Relaxed point defects in TiO2 (Pbcn)

Each is one defect in a periodic cell, named by the atoms that it adds and removes. Nearby atoms may have rearranged, and its site needn't be the most stable one. Unless it was free, the lattice is the bulk crystal's, which may come from another functional.

One Ti vacancy (O64Ti31, charge -2), loosely relaxed in HSE06:
95
Lattice="9.0906 -5.5134 0 9.0906 5.5134 0 0 -5.5134 9.7876" pbc="T T T"
O 10.448 -3.308 0.332
O 5.749 -3.408 0.392
O 5.549 -0.652 0.4
O 10.112 -0.655 0.383
O 14.698 -0.653 0.38
O 5.795 2.107 0.386
O 10.33 2.05 0.423
O 9.657 4.618 0.775
Ti 11.313 -1.906 1.147
Ti 15.878 -1.917 1.134
Ti 4.539 0.899 1.226
Ti 9.091 0.891 1.222
Ti 13.644 0.899 1.219
Ti 2.305 -1.919 1.309
Ti 6.869 -1.907 1.3
O 17.618 -0.895 1.668
O 12.434 -3.408 2.05
O 12.633 -0.652 2.043
O 7.854 2.051 2.02
O 7.737 -3.308 2.111
O 3.484 -0.654 2.062
O 8.071 -0.655 2.06
O 12.389 2.108 2.059
O 5.599 -4.851 2.816
O 14.958 -2.03 2.793
O 5.588 0.693 2.849
O 1.281 -2.166 2.93
O 5.728 -2.054 2.877
O 10.335 -2.102 2.856
O 10.139 0.634 2.851
O 10.273 -4.935 3.053
Ti 6.852 -3.69 3.611
Ti 11.362 -3.688 3.65
Ti 13.596 -0.949 3.641
Ti 9.245 -6.344 3.67
Ti 9.109 -0.98 3.682
Ti 4.524 -0.909 3.698
Ti 6.866 1.839 3.664
Ti 11.334 1.773 3.706
O 16.95 -2.067 4.448
O 8.079 -4.879 4.455
O 12.628 -4.828 4.524
O 3.324 -2.094 4.509
O 7.856 -2.093 4.51
O 12.426 -2.056 4.53
O 8.062 0.669 4.493
O 12.616 0.656 4.487
O 10.134 -6.207 5.334
O 5.599 -6.137 5.276
O 1.246 -3.442 5.314
O 5.766 -3.386 5.315
O 10.322 -3.399 5.323
O 14.881 -3.374 5.266
O 10.128 -0.652 5.292
O 5.588 -0.622 5.299
Ti 6.836 -7.28 6.043
Ti 11.423 -7.335 6.147
Ti 4.546 -4.544 6.115
Ti 9.109 -4.548 6.103
Ti 13.637 -4.488 6.116
Ti 6.76 -1.821 6.086
Ti 9.075 0.964 6.128
Ti 11.347 -1.768 6.189
O 8.054 -6.164 6.94
O 12.594 -6.136 6.932
O 3.328 -3.387 6.916
O 7.847 -3.441 6.919
O 16.951 -3.398 6.906
O 8.049 -0.694 6.898
O 12.394 -3.373 6.965
O 12.583 -0.623 6.955
O 5.757 -7.571 7.7
O 10.325 -7.608 7.72
O 5.567 -4.858 7.745
O 10.121 -4.844 7.737
O 14.646 -4.828 7.707
O 5.766 -2.096 7.721
O 1.013 -4.879 7.776
O 10.323 -2.067 7.782
Ti 13.656 -6.424 8.533
Ti 6.848 -3.738 8.525
Ti 4.586 -6.464 8.589
Ti 9.073 -6.495 8.55
Ti 2.24 -3.691 8.619
Ti 11.318 -3.675 8.566
Ti 15.912 -3.689 8.58
Ti 8.938 -0.83 8.561
O 17.001 -4.935 9.179
O 7.811 -2.166 9.301
O 7.846 -7.615 9.374
O 12.453 -7.569 9.355
O 3.496 -4.852 9.413
O 8.044 -4.88 9.38
O 12.596 -4.821 9.382
O 12.315 -2.03 9.438

One Ti vacancy (O64Ti31, charge -4), relaxed in HSE06:
95
Lattice="9.0906 -5.5134 0 9.0906 5.5134 0 0 -5.5134 9.7876" pbc="T T T"
O 10.444 -3.305 0.31
O 1.116 -0.768 0.335
O 5.768 -3.43 0.403
O 5.565 -0.663 0.405
O 14.67 -0.655 0.383
O 10.114 -0.648 0.393
O 5.784 2.079 0.389
O 10.332 2.069 0.4
Ti 11.306 -1.917 1.144
Ti 2.274 -1.801 1.225
Ti 15.908 -1.801 1.217
Ti 4.575 0.917 1.216
Ti 9.091 0.938 1.219
Ti 13.607 0.916 1.227
Ti 6.875 -1.914 1.299
O 12.413 -3.43 2.039
O 12.615 -0.665 2.037
O 7.852 2.07 2.041
O 7.737 -3.304 2.133
O 17.065 -0.768 2.109
O 3.51 -0.656 2.059
O 8.068 -0.648 2.05
O 12.399 2.079 2.053
O 5.567 -4.861 2.833
O 1.234 -2.122 2.835
O 10.326 -2.109 2.845
O 14.842 -2.129 2.841
O 10.131 0.649 2.842
O 5.729 -2.074 2.879
O 5.591 0.664 2.856
O 10.233 -4.937 3.037
Ti 9.111 -6.344 3.533
Ti 6.829 -3.709 3.625
Ti 11.342 -3.716 3.636
Ti 13.591 -0.967 3.636
Ti 9.102 -0.968 3.669
Ti 4.529 -0.922 3.693
Ti 6.838 1.84 3.678
Ti 11.35 1.809 3.672
O 8.053 -4.857 4.509
O 12.62 -4.842 4.512
O 3.293 -2.088 4.482
O 7.863 -2.088 4.505
O 12.409 -2.073 4.518
O 16.93 -2.101 4.496
O 8.058 0.66 4.479
O 12.588 0.672 4.489
O 5.586 -6.154 5.279
O 1.232 -3.424 5.289
O 5.762 -3.395 5.316
O 10.32 -3.41 5.31
O 14.873 -3.404 5.294
O 10.139 -0.655 5.269
O 5.588 -0.646 5.302
O 10.107 -6.192 5.356
Ti 6.829 -7.286 6.063
Ti 11.342 -7.309 6.11
Ti 9.115 -4.567 6.099
Ti 4.546 -4.53 6.115
Ti 13.637 -4.541 6.115
Ti 6.84 -1.796 6.122
Ti 9.067 0.946 6.129
Ti 11.352 -1.774 6.171
O 12.592 -6.16 6.928
O 3.328 -3.394 6.915
O 7.86 -3.422 6.941
O 12.4 -3.403 6.935
O 16.953 -3.41 6.92
O 8.073 -0.678 6.875
O 8.043 -6.167 6.962
O 12.595 -0.641 6.952
O 5.772 -7.587 7.711
O 10.318 -7.602 7.724
O 1.037 -4.856 7.721
O 10.125 -4.854 7.749
O 5.594 -4.84 7.741
O 14.654 -4.842 7.718
O 5.797 -2.089 7.748
O 10.34 -2.102 7.734
Ti 13.651 -6.435 8.537
Ti 11.343 -3.675 8.549
Ti 4.589 -6.479 8.593
Ti 9.08 -6.482 8.564
Ti 2.261 -3.709 8.606
Ti 6.832 -3.704 8.555
Ti 15.93 -3.714 8.592
Ti 9.072 -0.828 8.698
O 17.039 -4.937 9.193
O 7.855 -7.621 9.385
O 12.453 -7.587 9.351
O 3.524 -4.862 9.394
O 8.05 -4.864 9.386
O 12.592 -4.85 9.373
O 7.855 -2.121 9.395
O 12.429 -2.128 9.389

One Ti vacancy (O64Ti31, charge -3, atomic moments summing to 0.8 μB), loosely relaxed in HSE06:
95
Lattice="9.0906 -5.5134 0 9.0906 5.5134 0 0 -5.5134 9.7876" pbc="T T T"
O 10.439 -3.29 0.316
O 1.124 -0.767 0.335
O 14.673 -0.65 0.387
O 5.573 -0.65 0.396
O 10.113 -0.636 0.393
O 5.777 2.082 0.382
O 10.333 2.074 0.398
O 5.835 -3.424 0.471
Ti 11.297 -1.903 1.147
Ti 2.282 -1.792 1.23
Ti 6.783 -1.803 1.239
Ti 15.907 -1.804 1.215
Ti 9.104 0.948 1.207
Ti 13.589 0.908 1.217
Ti 4.547 0.958 1.226
O 12.408 -3.413 2.046
O 8.052 -0.694 2.047
O 12.625 -0.647 2.045
O 7.85 2.057 2.041
O 7.802 -3.357 2.083
O 17.067 -0.774 2.103
O 3.517 -0.644 2.053
O 12.407 2.079 2.052
O 5.604 -4.849 2.847
O 1.237 -2.126 2.832
O 10.311 -2.114 2.846
O 14.842 -2.131 2.842
O 10.126 0.645 2.839
O 5.589 0.663 2.845
O 5.737 -2.076 2.869
O 10.225 -4.943 3.041
Ti 9.104 -6.357 3.528
Ti 11.33 -3.728 3.645
Ti 6.75 -3.743 3.733
Ti 9.098 -0.967 3.67
Ti 13.592 -0.986 3.652
Ti 4.537 -0.925 3.69
Ti 6.839 1.835 3.676
Ti 11.347 1.808 3.668
O 8.033 -4.861 4.512
O 12.62 -4.845 4.513
O 3.296 -2.089 4.481
O 7.856 -2.119 4.463
O 12.406 -2.078 4.519
O 16.93 -2.106 4.499
O 8.058 0.653 4.481
O 12.596 0.67 4.488
O 5.583 -6.156 5.281
O 1.236 -3.423 5.285
O 5.758 -3.397 5.31
O 10.316 -3.41 5.314
O 14.875 -3.405 5.298
O 10.137 -0.658 5.27
O 5.596 -0.646 5.299
O 10.103 -6.189 5.354
Ti 6.83 -7.292 6.064
Ti 11.344 -7.299 6.105
Ti 4.501 -4.551 6.137
Ti 9.109 -4.578 6.108
Ti 13.642 -4.544 6.117
Ti 6.854 -1.781 6.126
Ti 9.072 0.957 6.131
Ti 11.327 -1.796 6.157
O 12.597 -6.158 6.934
O 3.323 -3.394 6.916
O 7.854 -3.421 6.93
O 12.399 -3.402 6.937
O 16.954 -3.407 6.932
O 8.081 -0.677 6.872
O 12.586 -0.635 6.946
O 8.041 -6.165 6.962
O 5.762 -7.584 7.722
O 10.318 -7.599 7.721
O 1.037 -4.855 7.722
O 10.124 -4.851 7.75
O 5.582 -4.84 7.736
O 14.655 -4.834 7.729
O 5.803 -2.084 7.733
O 10.346 -2.106 7.736
Ti 13.66 -6.44 8.537
Ti 11.339 -3.668 8.538
Ti 4.556 -6.477 8.554
Ti 9.079 -6.488 8.564
Ti 2.25 -3.7 8.616
Ti 6.83 -3.703 8.554
Ti 15.943 -3.714 8.603
Ti 9.073 -0.827 8.707
O 17.046 -4.94 9.198
O 7.844 -7.608 9.386
O 12.451 -7.576 9.358
O 3.517 -4.856 9.398
O 8.045 -4.865 9.386
O 12.607 -4.833 9.385
O 7.855 -2.125 9.391
O 12.44 -2.124 9.389
